Relaxed crystal structures

HfTaSe4 (C2/m), relaxed in r2SCAN+rVV10:
{"group": "C2/m", "cell": {"a": 13.94, "b": 3.602, "c": 6.271, "beta": 116.44}, "sites": [["Hf", "2a", 0, 0, 0], ["Ta", "2d", 0, 0.5, 0.5], ["Se", "4i", 0.1278, 0, 0.7879], ["Se", "4i", 0.3712, 0, 0.6982]]}

TiTaS4 (Cm), relaxed in r2SCAN+rVV10:
{"group": "Cm", "cell": {"a": 12.391, "b": 3.327, "c": 5.783, "beta": 99.06}, "sites": [["Ti", "2a", 0, 0, 0], ["Ta", "2a", 0.0003, 0.5, 0.5183], ["S", "2a", 0.1241, 0, 0.3822], ["S", "2a", 0.8758, 0, 0.299], ["S", "2a", 0.1257, 0.5, 0.8875], ["S", "2a", 0.8738, 0.5, 0.802]]}

TiTaSe4 (Cm), relaxed in r2SCAN+rVV10:
{"group": "Cm", "cell": {"a": 13.047, "b": 3.466, "c": 6.023, "beta": 98.98}, "sites": [["Ti", "2a", 0, 0, 0], ["Ta", "2a", 0.0004, 0.5, 0.5203], ["Se", "2a", 0.1257, 0, 0.3842], ["Se", "2a", 0.8744, 0, 0.2998], ["Se", "2a", 0.128, 0.5, 0.8899], ["Se", "2a", 0.8715, 0.5, 0.8024]]}

TiNbSe4 (Cm), relaxed in r2SCAN+rVV10:
{"group": "Cm", "cell": {"a": 12.927, "b": 3.473, "c": 6.041, "beta": 99.14}, "sites": [["Ti", "2a", 0, 0, 0], ["Nb", "2a", 0.0006, 0.5, 0.5168], ["Se", "2a", 0.1274, 0, 0.3826], ["Se", "2a", 0.8728, 0, 0.2969], ["Se", "2a", 0.1286, 0.5, 0.891], ["Se", "2a", 0.8708, 0.5, 0.8026]]}

ZrTaTe4 (Cm), relaxed in r2SCAN+rVV10:
{"group": "Cm", "cell": {"a": 14.209, "b": 3.795, "c": 6.6, "beta": 99.31}, "sites": [["Zr", "2a", 0, 0, 0], ["Ta", "2a", 0.0006, 0.5, 0.5252], ["Te", "2a", 0.1264, 0, 0.3974], ["Te", "2a", 0.8733, 0, 0.3105], ["Te", "2a", 0.1348, 0.5, 0.8866], ["Te", "2a", 0.8649, 0.5, 0.7908]]}

TiVS4 (C2/m), relaxed in r2SCAN+rVV10:
{"group": "C2/m", "cell": {"a": 12.899, "b": 3.325, "c": 5.772, "beta": 116.8}, "sites": [["Ti", "2a", 0, 0, 0], ["V", "2d", 0, 0.5, 0.5], ["S", "4i", 0.1226, 0, 0.7844], ["S", "4i", 0.3757, 0, 0.706]]}

ZrTaTe4 (C2/m), relaxed in r2SCAN+rVV10:
{"group": "C2/m", "cell": {"a": 15.115, "b": 3.835, "c": 6.649, "beta": 115.76}, "sites": [["Zr", "2a", 0, 0, 0], ["Ta", "2d", 0, 0.5, 0.5], ["Te", "4i", 0.1301, 0, 0.7876], ["Te", "4i", 0.3676, 0, 0.694]]}
